Relaxed structures from a DFT study of gaseous AlMe(SiMe3); name: methyl(trimethylsilyl)aluminium

They can include metastable forms and fragments. An ion may have rearranged or come apart. Learned potentials proposed many of the starting structures.

The neutral form of AlMe(SiMe3) (1 Al, 4 C, 12 H and 1 Si atoms, doublet), relaxed in ωB97X-D3(BJ):
18
pbc="F F F"
Al 1.091 -0.45 1.769
C 2.228 1.139 2.026
H 2.838 1.308 1.12
H 2.91 1.094 2.89
H 1.588 2.033 2.145
C -1.646 -1.839 -0.174
Si -0.411 -0.422 -0.191
C -1.361 1.205 -0.249
C 0.632 -0.553 -1.757
H -2.293 -1.807 -1.067
H -1.132 -2.813 -0.162
H -2.294 -1.793 0.715
H -2.007 1.243 -1.142
H -0.676 2.067 -0.29
H -2.005 1.329 0.636
H 1.199 -1.498 -1.788
H -0.014 -0.52 -2.651
H 1.353 0.276 -1.832

The cation of AlMe(SiMe3) (1 Al, 4 C, 12 H and 1 Si atoms, charge +1, singlet), relaxed in ωB97X-D3(BJ):
18
pbc="F F F"
Al -1.246 1.144 -0.058
C -2.657 2.432 -0.122
H -3.17 2.409 -1.099
H -3.41 2.234 0.66
H -2.268 3.454 0.033
C 0.402 -1.531 -1.533
Si 0.581 -0.531 0.026
C 2.155 0.46 0.089
C 0.269 -1.516 1.574
H 1.197 -2.296 -1.543
H 0.523 -0.92 -2.441
H -0.563 -2.058 -1.587
H 3.003 -0.245 0.129
H 2.292 1.09 -0.803
H 2.215 1.097 0.985
H -0.697 -2.044 1.55
H 0.313 -0.897 2.483
H 1.06 -2.281 1.658

The anion of AlMe(SiMe3) (1 Al, 4 C, 12 H and 1 Si atoms, charge -1, singlet), relaxed in ωB97X-D3(BJ):
18
pbc="F F F"
Al -0.65 -2.089 -1.225
C 0.144 -2.871 0.497
H -0.533 -2.624 1.341
H 0.256 -3.97 0.476
H 1.131 -2.434 0.752
C -1.004 1.732 -1.416
Si -0.233 0.292 -0.425
C -0.75 0.663 1.379
C 1.638 0.697 -0.437
H -0.707 2.718 -1.013
H -0.693 1.685 -2.474
H -2.106 1.673 -1.398
H -0.477 1.691 1.681
H -0.26 -0.041 2.073
H -1.84 0.55 1.512
H 1.836 1.722 -0.072
H 2.054 0.615 -1.457
H 2.194 -0.007 0.204
